Relaxed crystal structures

Cs2CoCl4 (Pnma), relaxed in r2SCAN+U+rVV10:
{"group": "Pnma", "cell": {"a": 9.742, "b": 7.272, "c": 12.7}, "sites": [["Cs", "4c", 0.0237, 0.25, 0.17], ["Cs", "4c", 0.3599, 0.25, 0.8982], ["Co", "4c", 0.2631, 0.25, 0.5784], ["Cl", "4c", 0.1873, 0.25, 0.4096], ["Cl", "4c", 0.4945, 0.25, 0.6044], ["Cl", "8d", 0.1717, -0.0035, 0.6535]]}

Cs3CoCl5 (I4/mcm), relaxed in r2SCAN+U+rVV10:
{"group": "I4/mcm", "cell": {"a": 9.082, "c": 14.465}, "sites": [["Cs", "4a", 0, 0, 0.25], ["Cs", "8h", 0.6609, 0.1609, 0], ["Co", "4b", 0, 0.5, 0.25], ["Cl", "4c", 0, 0, 0], ["Cl", "16l", 0.1428, 0.6428, 0.1577]]}

Tl2CoCl4 (Pnma), relaxed in r2SCAN+U+rVV10:
{"group": "Pnma", "cell": {"a": 9.053, "b": 7.016, "c": 12.361}, "sites": [["Tl", "4c", 0.019, 0.25, 0.1746], ["Tl", "4c", 0.3794, 0.25, 0.9333], ["Co", "4c", 0.2806, 0.25, 0.576], ["Cl", "4c", 0.182, 0.25, 0.4067], ["Cl", "4c", 0.5295, 0.25, 0.5883], ["Cl", "8d", 0.1779, -0.0096, 0.653]]}

Tl3CoCl5 (P2221), relaxed in r2SCAN+U+rVV10:
{"group": "P222_1", "cell": {"a": 5.39, "b": 16.481, "c": 5.399}, "sites": [["Tl", "4e", 0.2535, 0.2707, -0.004], ["Tl", "2b", 0.2512, 0.5, 0], ["Co", "2c", 0, 0.0738, 0.25], ["Cl", "2a", 0.2541, 0, 0], ["Cl", "4e", 0.7629, 0.1589, 0.0157], ["Cl", "4e", 0.756, 0.3854, 0.0042]]}

Tl3CoCl5 (P2221), relaxed in r2SCAN+U:
{"group": "P222_1", "cell": {"a": 5.486, "b": 16.699, "c": 5.471}, "sites": [["Tl", "4e", 0.2528, 0.2717, -0.0037], ["Tl", "2b", 0.2503, 0.5, 0], ["Co", "2c", 0, 0.075, 0.25], ["Cl", "2a", 0.2425, 0, 0], ["Cl", "4e", 0.7674, 0.1609, 0.0229], ["Cl", "4e", 0.7568, 0.3859, 0.0053]]}

Tl8Co3Cl14 (C2), relaxed in r2SCAN+U+rVV10:
{"group": "C2", "cell": {"a": 5.383, "b": 45.7, "c": 5.383, "beta": 90}, "sites": [["Co", "2a", 0, 0, 0], ["Co", "2a", 0, 0.5546, 0], ["Co", "2b", 0, 0.9454, 0.5], ["Tl", "4c", 0.2457, 0.1258, 0.2529], ["Tl", "4c", 0.2491, 0.2086, 0.2504], ["Tl", "4c", 0.2531, 0.8742, 0.7542], ["Tl", "4c", 0.2508, 0.7914, 0.7506], ["Cl", "4c", 0.248, 0.0277, 0.2502], ["Cl", "4c", 0.2665, 0.0854, 0.7614], ["Cl", "4c", 0.256, 0.1672, 0.7542], ["Cl", "4c", 0.2525, 0.25, 0.7497], ["Cl", "4c", 0.2503, 0.9723, 0.752], ["Cl", "4c", 0.2384, 0.9147, 0.2664], ["Cl", "4c", 0.2451, 0.8328, 0.2554]]}

Rb3CoCl5 (P2221), relaxed in r2SCAN+U+rVV10:
{"group": "P222_1", "cell": {"a": 5.544, "b": 16.479, "c": 5.557}, "sites": [["Rb", "4e", 0.2575, 0.2647, -0.0088], ["Rb", "2b", 0.2501, 0.5, 0], ["Co", "2c", 0, 0.0708, 0.25], ["Cl", "2a", 0.2493, 0, 0], ["Cl", "4e", 0.7655, 0.1541, 0.0194], ["Cl", "4e", 0.7511, 0.3826, 0.0013]]}

Tl8Co3Cl14 (Ima2), relaxed in r2SCAN+U+rVV10:
{"group": "Ima2", "cell": {"a": 43.437, "b": 8.14, "c": 8.152}, "sites": [["Tl", "4a", 0, 0, 0], ["Tl", "8c", 0.0845, 0.6533, 0.1542], ["Tl", "8c", 0.0848, 0.3449, 0.8455], ["Tl", "8c", 0.1631, -0.0035, -0.0007], ["Tl", "4b", 0.25, 0.3891, 0.1336], ["Co", "4a", 0, 0, 0.4998], ["Co", "8c", 0.1702, 0.5029, 0.0007], ["Cl", "8c", 0.0321, 0.6554, 0.8441], ["Cl", "8c", 0.032, 0.3439, 0.1556], ["Cl", "8c", 0.0855, -0.0006, 0.0003], ["Cl", "8c", 0.1359, 0.6521, 0.8468], ["Cl", "8c", 0.1365, 0.347, 0.1529], ["Cl", "8c", 0.2004, 0.6607, 0.1614], ["Cl", "8c", 0.2014, 0.3402, 0.8472]]}
